Relaxed surfaces of Th4NiN4 (P4/nmm)

Miller indices refer to the conventional cell with roughly a = 3.6 Å, c = 22.5 Å. A slab's termination, or an adsorbate's site, needn't be the most stable one. Unless it was free, the lattice is the bulk crystal's, which may come from another functional.

A (001) slab (8 N, 2 Ni and 8 Th atoms), relaxed in r2SCAN with the first 10 atoms held:
18
Lattice="3.6522 0 0 0 3.6522 0 0 0 35.5138" pbc="T T F"
Th 0.913 0.913 12.936
N 2.739 2.739 13.051
N 0.913 0.913 15.4
Th 2.739 2.739 15.524
Ni 0.913 0.913 17.294
Th 2.739 2.739 19.025
N 0.913 0.913 19.227
N 2.739 2.739 21.413
Th 0.913 0.913 21.615
Ni 2.739 2.739 23.346
Th 0.913 0.913 7.88
N 2.739 2.739 7.881
N 0.913 0.913 10.264
Th 2.739 2.739 10.424
Th 0.913 0.913 25.014
N 2.739 2.739 25.275
N 0.913 0.913 27.413
Th 2.739 2.739 27.583

A (110) slab (32 N, 8 Ni and 32 Th atoms), relaxed in r2SCAN:
72
Lattice="5.165 0 0 0 22.467 0 0 0 23.3674" pbc="T T F"
Th 2.582 1.26 7.842
Th 2.582 4.832 7.838
Th 0 17.635 7.838
Th 0 21.207 7.842
N 0 1.079 7.942
N 2.582 7.245 7.94
Th 0 7.376 7.879
Th 2.582 9.971 7.896
Th 0 12.496 7.896
Th 2.582 15.091 7.879
N 0 15.222 7.94
N 2.582 21.388 7.942
Ni 0 3.042 8.03
N 0 4.981 7.956
N 0 10.015 7.952
N 2.582 12.452 7.952
N 2.582 17.486 7.956
Ni 2.582 19.425 8.03
N 2.582 1.096 10.24
N 2.582 4.919 10.205
N 0 7.264 10.226
N 2.582 9.98 10.214
N 0 12.487 10.214
N 2.582 15.203 10.226
N 0 17.548 10.205
N 0 21.371 10.24
Ni 2.582 3.018 10.258
Ni 0 19.449 10.258
Th 0 1.306 10.429
Th 0 4.779 10.44
Th 2.582 17.688 10.44
Th 2.582 21.161 10.429
Th 2.582 7.378 10.452
Th 0 9.93 10.462
Th 2.582 12.537 10.462
Th 0 15.089 10.452
Th 2.582 1.306 12.938
Th 2.582 4.779 12.928
Th 0 7.378 12.915
Th 2.582 9.93 12.906
Th 0 12.537 12.906
Th 2.582 15.089 12.915
Th 0 17.688 12.928
Th 0 21.161 12.938
N 0 1.096 13.127
Ni 0 3.018 13.109
N 2.582 7.264 13.142
N 0 15.203 13.142
Ni 2.582 19.449 13.109
N 2.582 21.371 13.127
N 0 4.919 13.163
N 0 9.98 13.154
N 2.582 12.487 13.154
N 2.582 17.548 13.163
Ni 2.582 3.042 15.338
Ni 0 19.425 15.338
N 2.582 1.079 15.426
N 2.582 4.981 15.411
N 0 7.245 15.428
N 2.582 10.015 15.415
N 0 12.452 15.415
N 2.582 15.222 15.428
N 0 17.486 15.411
N 0 21.388 15.426
Th 0 1.26 15.525
Th 0 4.832 15.529
Th 2.582 7.376 15.489
Th 0 9.971 15.471
Th 2.582 12.496 15.471
Th 0 15.091 15.489
Th 2.582 17.635 15.529
Th 2.582 21.207 15.525

A (111) slab (40 N, 10 Ni and 40 Th atoms), relaxed in r2SCAN with the first 33 atoms held:
90
Lattice="5.165 0 0 2.5825 22.6149 0 0 0 28.1541" pbc="T T F"
Th 5.165 3.733 11.766
N 2.582 3.855 11.781
N 5.165 6.189 12.049
Th 2.582 6.303 12.062
N 2.582 8.863 12.356
Th 5.165 8.86 12.356
Th 2.582 11.396 12.647
N 5.165 11.392 12.647
Th 5.165 13.952 12.941
N 2.582 14.067 12.954
N 5.165 16.4 13.223
Th 2.582 16.523 13.237
Ni 5.165 18.282 13.439
Th 2.582 20.001 13.636
N 5.165 20.202 13.659
N 2.582 22.374 13.909
Th 5.165 22.574 13.932
Ni 5.165 1.679 14.13
Th 2.582 3.438 14.332
N 5.165 3.561 14.346
N 2.582 5.894 14.614
Th 5.165 6.008 14.628
Th 2.582 8.565 14.921
N 5.165 8.568 14.922
N 2.582 11.098 15.212
Th 5.165 11.101 15.213
Th 2.582 13.658 15.507
N 5.165 13.772 15.52
N 2.582 16.105 15.788
Th 5.165 16.228 15.802
Ni 2.582 17.987 16.004
Th 5.165 19.706 16.202
N 2.582 19.907 16.225
Th 5.165 14.749 7.836
N 2.582 15.006 7.994
N 5.165 16.968 8.229
Th 2.582 17.245 8.211
Ni 5.165 18.898 8.517
Th 2.582 20.672 8.568
N 5.165 20.839 8.621
N 5.165 0.353 8.865
Th 2.582 0.526 8.866
Ni 5.165 2.284 9.157
Th 2.582 4.074 9.266
N 5.165 4.201 9.28
N 2.582 6.425 9.499
Th 5.165 6.585 9.568
N 5.165 9.123 9.767
Th 2.582 9.124 9.887
N 2.582 11.557 10.136
Th 5.165 11.562 10.117
N 5.165 14.39 10.159
Th 2.582 14.16 10.304
N 2.582 16.693 10.563
Th 5.165 16.842 10.754
Ni 2.582 18.598 10.843
N 2.582 20.517 11.031
Th 5.165 20.294 11.095
N 2.582 0.08 11.289
Th 5.165 0.282 11.398
Ni 2.582 1.99 11.523
N 5.165 22.077 16.539
Th 2.582 22.297 16.472
Ni 2.582 1.367 16.758
Th 5.165 3.104 16.834
N 2.582 3.247 16.989
N 5.165 5.542 17.193
Th 2.582 5.715 17.153
Th 5.165 8.221 17.435
N 2.582 8.32 17.582
Th 2.582 10.873 17.807
Th 5.165 13.485 18.044
N 2.582 13.638 18.007
N 5.165 10.796 18.055
N 5.165 15.83 18.297
Th 2.582 15.951 18.307
Ni 5.165 17.733 18.418
Th 2.582 19.475 18.7
N 5.165 19.653 18.729
N 2.582 21.769 18.958
Th 5.165 21.94 19.013
Ni 5.165 1.097 19.09
Th 2.582 2.846 19.401
N 5.165 2.997 19.378
Th 5.165 5.337 19.619
N 2.582 5.168 19.678
Th 2.582 7.846 19.934
N 5.165 8.134 19.985
N 2.582 10.13 20.124
Th 5.165 10.347 20.346

A (112) slab (40 N, 10 Ni and 40 Th atoms), relaxed in r2SCAN:
90
Lattice="5.165 0 0 0 23.053 0 0 0 28.9959" pbc="T T F"
Th 0 14.076 7.826
N 2.582 14.312 8.031
N 0 16.228 8.476
Th 2.582 16.506 8.492
Ni 0 18.098 8.986
Th 2.582 8.337 9.176
Th 2.582 19.834 9.244
N 0 20.005 9.318
N 0 8.483 9.446
N 2.582 10.456 9.844
Th 0 10.749 9.812
N 2.582 22.069 9.795
Th 0 22.253 9.809
N 0 13.469 10.082
Ni 2.582 0.875 10.341
Th 2.582 13.243 10.261
Th 0 2.621 10.623
N 2.582 2.74 10.728
N 2.582 15.679 10.763
Th 0 15.801 10.98
N 0 4.869 11.235
Th 2.582 5.04 11.19
Ni 2.582 17.526 11.281
N 2.582 7.662 11.398
Th 0 7.588 11.69
Th 0 19.185 11.714
N 2.582 19.407 11.683
N 0 10.095 12.164
N 0 21.544 12.171
Th 2.582 10.184 12.31
Th 2.582 21.729 12.307
Ni 0 0.354 12.636
Th 0 12.664 12.786
N 2.582 12.779 12.813
N 0 2.212 13.021
Th 2.582 2.021 13.147
N 0 15.085 13.366
Th 2.582 15.169 13.39
N 2.582 4.451 13.58
Th 0 4.591 13.716
Ni 0 16.937 13.815
N 0 7.114 14.197
Th 2.582 7.094 14.228
Th 2.582 18.61 14.209
N 0 18.807 14.251
N 2.582 20.935 14.745
Th 0 9.594 14.768
N 2.582 9.575 14.799
Th 0 21.131 14.787
Ni 2.582 22.804 15.181
Th 2.582 12.098 15.28
N 0 12.237 15.416
Th 0 1.52 15.606
N 2.582 1.603 15.63
Th 0 14.667 15.849
N 2.582 14.476 15.975
N 0 3.91 16.183
Th 2.582 4.024 16.21
Ni 2.582 16.334 16.36
Th 0 6.505 16.686
Th 0 18.012 16.688
N 2.582 6.593 16.832
N 2.582 18.198 16.825
Th 2.582 9.1 17.306
N 0 20.334 17.313
Th 2.582 20.557 17.282
N 0 9.026 17.597
Ni 0 22.215 17.715
Th 0 11.648 17.806
N 2.582 11.819 17.761
Th 2.582 0.888 18.015
N 0 1.009 18.233
N 0 13.949 18.268
Th 2.582 14.068 18.373
Th 0 3.446 18.735
Ni 0 15.814 18.655
N 2.582 3.22 18.914
Th 2.582 5.94 19.184
N 0 6.232 19.152
Th 2.582 17.488 19.187
N 0 17.673 19.201
N 2.582 8.205 19.55
N 2.582 19.737 19.678
Th 0 8.351 19.82
Th 0 19.907 19.752
Ni 2.582 21.643 20.01
Th 0 0.182 20.504
N 2.582 0.46 20.52
N 0 2.376 20.965
Th 2.582 2.612 21.17
